Relaxed structures: InAs0.6875P0.3125/In0.125Ga0.875As0.25Sb0.75 on InP(001)

Each layer is strained to the substrate's lattice, and an alloy is one quasirandom cell.

Bulk In0.125Ga0.875As0.25Sb0.75, strained in its (001) plane (4 As, 14 Ga, 2 In and 12 Sb atoms), relaxed in r2SCAN+rVV10:
32
Lattice="8.3226 0 0 0 8.3226 0 0 0 12.3862" pbc="T T T"
Ga 4.215 4.159 0.75
In 8.292 4.174 0.718
Ga 4.177 8.321 0.926
Ga 8.309 8.31 0.91
Sb 2.162 4.231 2.346
As 2.067 8.262 2.267
As 6.259 0.019 2.352
Sb 6.185 4.136 2.441
Ga 2.09 6.376 3.826
Ga 6.234 6.357 3.81
In 1.992 1.961 3.927
Ga 6.304 1.962 3.909
Sb 4.176 6.319 5.409
Sb 8.308 6.281 5.389
Sb 4.25 2.028 5.504
As 8.205 2.019 5.482
Ga 8.291 4.076 6.859
Ga 4.169 4.193 6.94
Ga 8.216 0.059 6.986
Ga 4.271 8.309 7.077
Sb 2.078 0.012 8.472
As 6.251 0.004 8.491
Sb 2.055 4.143 8.486
Sb 6.251 4.164 8.509
Ga 6.226 1.961 9.978
Ga 2.088 6.266 10.043
Ga 6.24 6.366 9.961
Ga 2.107 2.05 10.068
Sb 8.295 6.386 11.535
Sb 8.306 1.94 11.553
Sb 4.189 2.029 11.639
Sb 4.197 6.288 11.616

A superlattice of the two layers (25 As, 20 Ga, 28 In, 6 P and 17 Sb atoms), relaxed in r2SCAN:
96
Lattice="8.3226 0 0 0 8.3226 0 0 0 37.1037" pbc="T T T"
In 8.292 4.094 0.611
In 4.172 4.2 0.727
In 8.263 0.042 0.753
In 4.206 8.298 0.933
As 2.039 4.144 2.233
As 2.025 0.016 2.346
As 6.269 4.17 2.274
P 6.286 8.319 2.359
In 6.247 2.064 3.837
In 2.036 6.206 3.85
In 6.282 6.263 3.844
In 2.072 2.117 3.89
As 4.177 2.095 5.429
As 8.303 2.099 5.447
As 4.164 6.226 5.373
As 8.315 6.226 5.464
In 0.002 0.007 7.001
In 4.206 4.184 7.003
In 8.274 4.156 7.047
In 4.159 8.3 6.957
As 2.091 4.174 8.545
P 6.227 4.174 8.547
As 6.228 8.308 8.55
As 2.095 8.308 8.554
In 6.205 2.127 10.048
In 2.124 2.083 10.098
In 2.079 6.237 10.145
In 6.245 6.194 10.094
P 4.18 2.103 11.583
As 8.31 2.089 11.602
P 4.179 6.217 11.586
P 8.307 6.227 11.604
In 4.213 0 13.014
In 0.005 4.2 13.144
In 4.162 4.159 13.092
In 8.276 8.277 13.114
As 2.125 8.306 14.571
P 6.204 8.32 14.581
As 2.102 4.17 14.706
As 6.227 4.158 14.694
In 6.19 6.33 16.147
In 2.114 2.017 16.193
In 6.217 1.985 16.161
In 2.144 6.299 16.228
As 8.319 1.921 17.708
As 8.299 6.404 17.673
As 4.175 2.029 17.819
As 4.202 6.276 17.855
In 8.312 4.178 19.008
Ga 4.198 4.136 19.124
Ga 8.308 8.304 19.222
Ga 4.185 0.007 19.276
As 2.061 8.267 20.592
As 6.27 0.022 20.684
Sb 2.141 4.229 20.694
Sb 6.211 4.132 20.756
Ga 2.087 6.385 22.148
Ga 6.239 6.353 22.127
Ga 6.314 1.965 22.232
In 1.983 1.956 22.256
Sb 4.178 6.32 23.722
Sb 8.308 6.283 23.71
Sb 4.252 2.033 23.816
As 8.204 2.018 23.811
Ga 8.291 4.078 25.175
Ga 8.218 0.058 25.306
Ga 4.169 4.197 25.253
Ga 4.272 8.314 25.387
Sb 2.081 0.011 26.787
As 6.25 0.006 26.802
Sb 2.055 4.144 26.795
Sb 6.25 4.168 26.82
Ga 6.228 1.964 28.284
Ga 6.239 6.37 28.268
Ga 2.106 2.054 28.377
Ga 2.085 6.263 28.355
Sb 8.29 6.385 29.844
Sb 8.303 1.946 29.859
Sb 4.192 2.032 29.938
Sb 4.197 6.289 29.918
Ga 4.223 4.16 31.432
In 8.273 4.175 31.418
Ga 4.177 0.001 31.606
Ga 8.31 8.314 31.598
As 2.072 8.277 32.947
As 6.254 0.021 33.032
Sb 2.166 4.23 33.011
Sb 6.169 4.139 33.15
Ga 2.105 6.375 34.479
Ga 6.22 6.373 34.508
Ga 6.292 1.949 34.606
In 2.002 1.976 34.611
Sb 0.007 6.291 36.026
As 8.208 2.013 36.133
Sb 4.154 6.343 36.089
Sb 4.245 2.001 36.202
